Relaxed structures: Cu2CoBr4

Films of Cu2CoBr4 with (101) faces were cut to different thicknesses. Each has the bulk's composition, and bare surfaces. Indices refer to the conventional cell of the ordered crystal (I-42m). The in-plane lattice was held at the bulk's, and all atoms relaxed.

Cu2CoBr4 (I-42m), spin-polarized, relaxed in PBEsol:
{"group": "I-42m", "cell": {"a": 5.569, "c": 10.773}, "sites": [["Br", "8i", 0.2493, 0.2493, 0.3784], ["Co", "2a", 0, 0, 0], ["Cu", "4d", 0, 0.5, 0.25]]}

Cu2CoBr4 (I-42m), spin-polarized, relaxed in r2SCAN:
{"group": "I-42m", "cell": {"a": 5.662, "c": 10.955}, "sites": [["Br", "8i", 0.25, 0.25, 0.3775], ["Co", "2a", 0, 0, 0], ["Cu", "4d", 0, 0.5, 0.25]]}

Cu2CoBr4 (I-42m), spin-polarized, relaxed in r2SCAN+rVV10:
{"group": "I-42m", "cell": {"a": 5.589, "c": 10.841}, "sites": [["Br", "8i", 0.2448, 0.2448, 0.3796], ["Co", "2a", 0, 0, 0], ["Cu", "4d", 0, 0.5, 0.25]]}

The (101) surface of Cu2CoBr4 (I-42m), 4.9 Å film, spin-polarized, relaxed in HSE06:
7
Lattice="5.7944 0 0 -2.8972 6.2622 0 0 0 16.6833" pbc="T T F"
Br 1.444 3.253 6.429
Br 4.525 0.772 7.554
Cu 2.655 4.815 7.702
Co 0.133 2.642 8.342
Cu 2.655 0.468 8.981
Br -1.269 4.511 9.129
Br 1.444 2.03 10.254

The (101) surface of Cu2CoBr4 (I-42m), 4.9 Å film, spin-polarized, relaxed in PBEsol:
7
Lattice="5.569 0 0 -2.7845 6.0635 0 0 0 16.6833" pbc="T T F"
Br 1.435 3.086 6.421
Br 4.354 0.763 7.585
Cu 2.465 4.638 7.766
Co 0.2 2.558 8.342
Cu 2.465 0.477 8.917
Br -1.215 4.352 9.098
Br 1.435 2.029 10.262

The (101) surface of Cu2CoBr4 (I-42m), 4.9 Å film, spin-polarized, relaxed in r2SCAN:
7
Lattice="5.6615 0 0 -2.8308 6.1656 0 0 0 16.6833" pbc="T T F"
Br 1.435 3.194 6.422
Br 4.418 0.763 7.532
Cu 2.562 4.731 7.752
Co 0.155 2.601 8.342
Cu 2.562 0.47 8.931
Br -1.243 4.438 9.151
Br 1.435 2.007 10.261

The (101) surface of Cu2CoBr4 (I-42m), 4.9 Å film, spin-polarized, relaxed in r2SCAN+rVV10:
7
Lattice="5.5888 0 0 -2.7944 6.0979 0 0 0 16.6833" pbc="T T F"
Br 1.423 3.153 6.413
Br 4.352 0.764 7.489
Cu 2.529 4.679 7.768
Co 0.159 2.572 8.342
Cu 2.529 0.465 8.916
Br -1.237 4.381 9.194
Br 1.423 1.991 10.27

The (101) surface of Cu2CoBr4 (I-42m), 9.9 Å film, spin-polarized, relaxed in HSE06:
14
Lattice="5.7944 0 0 -2.8972 6.2622 0 0 0 21.6304" pbc="T T F"
Br 1.437 3.172 6.316
Cu 2.554 4.847 7.536
Br 4.397 0.759 7.566
Co 0.077 2.6 8.196
Br -1.311 4.491 8.901
Cu 2.981 0.21 9.512
Br 1.453 2.044 10.135
Br 1.453 5.881 11.496
Cu 0.084 1.452 12.119
Br -1.311 3.433 12.729
Co 0.077 5.325 13.435
Br 1.5 0.903 14.064
Cu 2.554 3.077 14.094
Br 1.437 4.753 15.314

The (101) surface of Cu2CoBr4 (I-42m), 9.9 Å film, spin-polarized, relaxed in PBEsol:
14
Lattice="5.569 0 0 -2.7845 6.0635 0 0 0 21.6304" pbc="T T F"
Br 1.388 3.213 6.474
Br 4.23 0.94 7.61
Cu 2.193 4.805 7.946
Co 0.117 2.675 8.354
Br -1.327 4.42 9.077
Cu 3.03 0.13 9.496
Br 1.508 1.989 10.162
Br 1.508 5.685 11.469
Cu 0.245 1.479 12.134
Br -1.327 3.253 12.554
Co 0.117 4.998 13.276
Cu 2.193 2.868 13.685
Br 1.445 0.67 14.02
Br 1.388 4.46 15.156

The (101) surface of Cu2CoBr4 (I-42m), 9.9 Å film, spin-polarized, relaxed in r2SCAN:
14
Lattice="5.6615 0 0 -2.8308 6.1656 0 0 0 21.6304" pbc="T T F"
Br 1.398 3.193 6.374
Br 4.282 0.83 7.577
Cu 2.397 4.819 7.707
Co 0.091 2.625 8.269
Br -1.318 4.461 9.001
Cu 2.99 0.184 9.517
Br 1.486 2.032 10.158
Br 1.486 5.77 11.472
Cu 0.159 1.453 12.113
Br -1.318 3.341 12.63
Co 0.091 5.177 13.362
Cu 2.397 2.983 13.923
Br 1.451 0.806 14.053
Br 1.398 4.609 15.257

The (101) surface of Cu2CoBr4 (I-42m), 9.9 Å film, spin-polarized, relaxed in r2SCAN+rVV10:
14
Lattice="5.5888 0 0 -2.7944 6.0979 0 0 0 21.6304" pbc="T T F"
Br 1.373 3.197 6.396
Br 4.201 0.878 7.54
Cu 2.308 4.803 7.802
Co 0.089 2.628 8.298
Br -1.327 4.43 9.068
Cu 3.025 0.159 9.502
Br 1.508 2.02 10.16
Br 1.508 5.696 11.47
Cu 0.23 1.46 12.128
Br -1.327 3.287 12.562
Co 0.089 5.089 13.332
Cu 2.308 2.914 13.829
Br 1.406 0.741 14.091
Br 1.373 4.519 15.235

The (101) surface of Cu2CoBr4 (I-42m), 14.8 Å film, spin-polarized, relaxed in HSE06:
21
Lattice="5.7944 0 0 -2.8972 6.2622 0 0 0 26.5775" pbc="T T F"
Br 1.415 3.214 6.228
Br 4.377 0.793 7.482
Cu 2.537 4.882 7.457
Co 0.059 2.632 8.107
Br -1.332 4.517 8.826
Cu 2.968 0.234 9.434
Br 1.435 2.067 10.042
Br 1.454 5.863 11.397
Cu 0.039 1.493 12.007
Br -1.383 3.413 12.672
Co 0.038 5.283 13.289
Br 1.515 0.891 13.906
Cu 2.937 2.811 14.57
Br 1.454 4.704 15.18
Br 4.332 2.237 16.536
Cu 0.071 4.069 17.144
Br -1.332 6.049 17.752
Co 2.956 1.672 18.471
Br 1.479 3.511 19.096
Cu 2.537 5.684 19.121
Br 4.312 1.09 20.35

The (101) surface of Cu2CoBr4 (I-42m), 14.8 Å film, spin-polarized, relaxed in PBEsol:
21
Lattice="5.569 0 0 -2.7845 6.0635 0 0 0 26.5775" pbc="T T F"
Br 1.338 3.208 6.456
Br 4.2 0.912 7.609
Cu 2.152 4.771 7.954
Co 0.08 2.661 8.342
Br -1.373 4.388 9.1
Cu 2.971 0.115 9.48
Br 1.474 1.987 10.146
Br 1.473 5.646 11.448
Cu 0.097 1.454 12.031
Br -1.311 3.301 12.663
Co 0.072 5.115 13.289
Br 1.474 0.866 13.915
Cu 2.882 2.713 14.546
Br 1.473 4.585 15.129
Br 4.259 2.181 16.432
Cu 0.187 4.052 17.098
Br -1.373 5.843 17.478
Co 2.865 1.506 18.236
Cu 2.152 5.46 18.623
Br 1.415 3.255 18.969
Br 4.122 0.959 20.122

The (101) surface of Cu2CoBr4 (I-42m), 14.8 Å film, spin-polarized, relaxed in r2SCAN:
21
Lattice="5.6615 0 0 -2.8308 6.1656 0 0 0 26.5775" pbc="T T F"
Br 1.365 3.214 6.327
Br 4.255 0.838 7.537
Cu 2.374 4.825 7.672
Co 0.063 2.637 8.222
Br -1.349 4.465 8.977
Cu 2.956 0.197 9.476
Br 1.457 2.047 10.11
Br 1.472 5.752 11.415
Cu 0.062 1.48 12.022
Br -1.36 3.357 12.657
Co 0.053 5.202 13.289
Br 1.471 0.88 13.92
Cu 2.893 2.757 14.556
Br 1.472 4.651 15.163
Br 4.288 2.19 16.468
Cu 0.125 4.04 17.101
Br -1.349 5.939 17.6
Co 2.894 1.6 18.356
Cu 2.374 5.578 18.905
Br 1.424 3.4 19.04
Br 4.196 1.023 20.251

The (101) surface of Cu2CoBr4 (I-42m), 14.8 Å film, spin-polarized, relaxed in r2SCAN+rVV10:
21
Lattice="5.5888 0 0 -2.7944 6.0979 0 0 0 26.5775" pbc="T T F"
Br 1.341 3.183 6.362
Br 4.179 0.849 7.533
Cu 2.299 4.771 7.77
Co 0.065 2.613 8.27
Br -1.357 4.404 9.067
Cu 2.96 0.167 9.486
Br 1.476 2.03 10.14
Br 1.484 5.653 11.424
Cu 0.071 1.466 12.025
Br -1.366 3.321 12.634
Co 0.05 5.144 13.289
Br 1.429 0.87 13.943
Cu 2.865 2.725 14.553
Br 1.484 4.635 15.154
Br 4.27 2.161 16.437
Cu 0.166 4.024 17.091
Br -1.357 5.885 17.51
Co 2.859 1.578 18.307
Cu 2.299 5.517 18.808
Br 1.384 3.342 19.045
Br 4.135 1.008 20.215
